Trigonal MgAlPSe from first principles

This crystal was built from ZnAlPSe (R3m; itself a constructed crystal) by replacing Zn by Mg.

We optimised the atoms and lattice with plane-wave r2SCAN in our DFT code, keeping the symmetry. We then ran RPA@r2SCAN (VASP) on the result. For comparison we relaxed it with the hybrid HSE06 (our DFT code) and PBEsol (our DFT code).

Computing times, on virtual CPUs of a shared AMD EPYC server
Method | k-points | One run
r2SCAN (our DFT code) | 12×12×12 | 92 s on 1 CPU
r2SCAN (VASP) | 12×12×12 | not given
PBEsol (our DFT code) | 12×12×12 | 54 s on 1 CPU
TPSS (VASP) | 12×12×12 | not given
HSE06 (our DFT code) | 11×11×11 | 54 s on 8 CPUs
RPA@r2SCAN (VASP) | n/a | not given
One run is the wall time to compute the 4-atom cell from scratch, at fixed geometry with those k-points, plus any analysis of its bands, orbitals and charges, which differs between methods. The RPA's time for a cell covers about twenty starts of its program, on the primitive cell and several k-meshes, which count as one run.

The formation energy's elemental references include orthorhombic P. The RPA's numerical error is about 5 meV per atom in a crystal with a clear gap and 15 in one without, or at times three times that, so it doesn't resolve smaller differences.

{"space_group": "R3m (No. 160, hexagonal axes)", "abc_angstrom": [3.983, 3.983, 20.176], "angles": [90, 90, 120], "sites": [["Al", "3a", 0, 0, 0.5082], ["P", "3a", 0, 0, 0.8758], ["Mg", "3a", 0, 0, 0.0009], ["Se", "3a", 0, 0, 0.3868]]}

Mg has 1 P at 2.52 and 3 Se at 2.53 Å; Al has 3 P at 2.40 and 1 Se at 2.45 Å.

At 0 K, r2SCAN finds no imaginary vibration at the zone centre.

Property | r2SCAN | HSE06 | PBEsol | RPA@r2SCAN
Band gap (eV) | 2.64 | 3.01 | 2.13 | n/a
Formation energy (eV/atom) | −1.021 | −0.988 | −0.819 | −1.083
Volume per atom (Å³) | 23.10 | 23.10 | 22.99 | n/a
Bulk modulus (GPa) | n/a | n/a | 65 | n/a
Harmonic-mean electron mass (m_e) | 0.382 | 0.374 | 0.381 | n/a
Harmonic-mean hole mass (m_e) | 0.41 | 0.39 | 0.37 | n/a

In r2SCAN the gap is indirect; the valence edge is mainly P p and Se p. The cohesive energies that follow leave out zero-point motion and spin-orbit coupling. Auxiliary-field quantum Monte Carlo (AFQMC, in our DFT code with VASP) gives a cohesive energy of 3.87 ± 0.05 eV/atom at the r2SCAN geometry, while PBEsol gives 3.92, r2SCAN gives 3.83, Hartree-Fock gives 2.52 and the RPA on Hartree-Fock's orbitals gives 3.58.